Relaxed surfaces of SrMg9Cu3 (C2/m)

Miller indices refer to the conventional cell with roughly a = 5.5 Å, b = 14.2 Å, c = 7.4 Å, beta = 109.5°. A slab's termination, or an adsorbate's site, needn't be the most stable one. Unless it was free, the lattice is the bulk crystal's, which may come from another functional.

A (010) slab (3 Cu, 9 Mg and 1 Sr atoms), relaxed in RPBE with the first 6 atoms held:
13
Lattice="5.6056 0 0 -2.3311 6.9544 0 0 0 21.0492" pbc="T T F"
Cu 1.401 0 9.698
Cu 4.204 0 9.698
Mg 0.04 2.313 10.692
Mg 3.234 4.641 10.692
Mg 2.785 1.523 11.695
Mg 0.489 5.432 11.695
Mg -0.017 1.525 7.759
Mg 3.292 5.429 7.759
Mg 2.796 2.251 8.672
Mg 0.478 4.703 8.672
Cu 1.637 3.477 12.96
Sr 0 0 13.429
Mg -1.166 3.477 13.423

A (010) slab (3 Cu, 9 Mg and 1 Sr atoms), relaxed in RPBE with the first 6 atoms held:
13
Lattice="5.6056 0 0 -2.3311 6.9544 0 0 0 21.0492" pbc="T T F"
Mg -0.017 1.525 6.509
Mg 3.292 5.429 6.509
Mg 2.796 2.251 7.422
Mg 0.478 4.703 7.422
Cu 1.401 0 8.448
Cu 4.204 0 8.448
Mg 0.089 2.339 9.472
Mg 3.185 4.615 9.472
Mg 2.854 1.485 10.397
Mg 0.42 5.469 10.397
Cu 1.637 3.477 11.626
Sr 0 0 12.161
Mg -1.166 3.477 12.158

A (010) slab with H added as an adsorbate (3 Cu, 1 H, 9 Mg and 1 Sr atoms), relaxed in RPBE with the first 7 atoms held:
14
Lattice="5.6056 0 0 -2.3311 6.9544 0 0 0 21.0492" pbc="T T F"
Sr 0 0 6.37
Mg -1.166 3.477 6.377
Cu 1.637 3.477 6.839
Mg 2.785 1.523 8.104
Mg 0.489 5.432 8.104
Mg 0.04 2.313 9.107
Mg 3.234 4.641 9.107
Cu 4.233 0.024 9.98
Cu -0.959 6.93 9.98
Mg 2.797 2.229 11.101
Mg 0.478 4.725 11.101
Mg -0.007 1.45 12.1
Mg 3.282 5.505 12.1
H 0 0 13.34

A (010) slab with H added as an adsorbate (3 Cu, 1 H, 9 Mg and 1 Sr atoms), relaxed in RPBE with the first 6 atoms held:
14
Lattice="5.6056 0 0 -2.3311 6.9544 0 0 0 21.0492" pbc="T T F"
Mg -0.017 1.525 6.509
Mg 3.292 5.429 6.509
Mg 2.796 2.251 7.422
Mg 0.478 4.703 7.422
Cu 1.401 0 8.448
Cu 4.204 0 8.448
Mg 3.205 4.608 9.443
Mg 0.109 2.31 9.531
Mg 0.416 5.454 10.379
Mg 2.859 1.5 10.471
Cu 1.826 3.676 11.811
Mg -1.027 3.427 12.2
Sr 3.22 6.747 12.212
H 2.901 4.281 12.981

A (010) slab with H added as an adsorbate (3 Cu, 1 H, 9 Mg and 1 Sr atoms), relaxed in RPBE with the first 6 atoms held:
14
Lattice="5.6056 0 0 -2.3311 6.9544 0 0 0 21.0492" pbc="T T F"
Mg -0.017 1.525 6.509
Mg 3.292 5.429 6.509
Mg 2.796 2.251 7.422
Mg 0.478 4.703 7.422
Cu 1.401 0 8.448
Cu 4.204 0 8.448
Mg 0.115 2.338 9.507
Mg 3.16 4.616 9.507
Mg 2.864 1.493 10.408
Mg 0.41 5.462 10.408
Cu 1.637 3.477 11.781
Sr 0 0 12.189
Mg -1.166 3.477 12.163
H 1.637 3.477 13.353
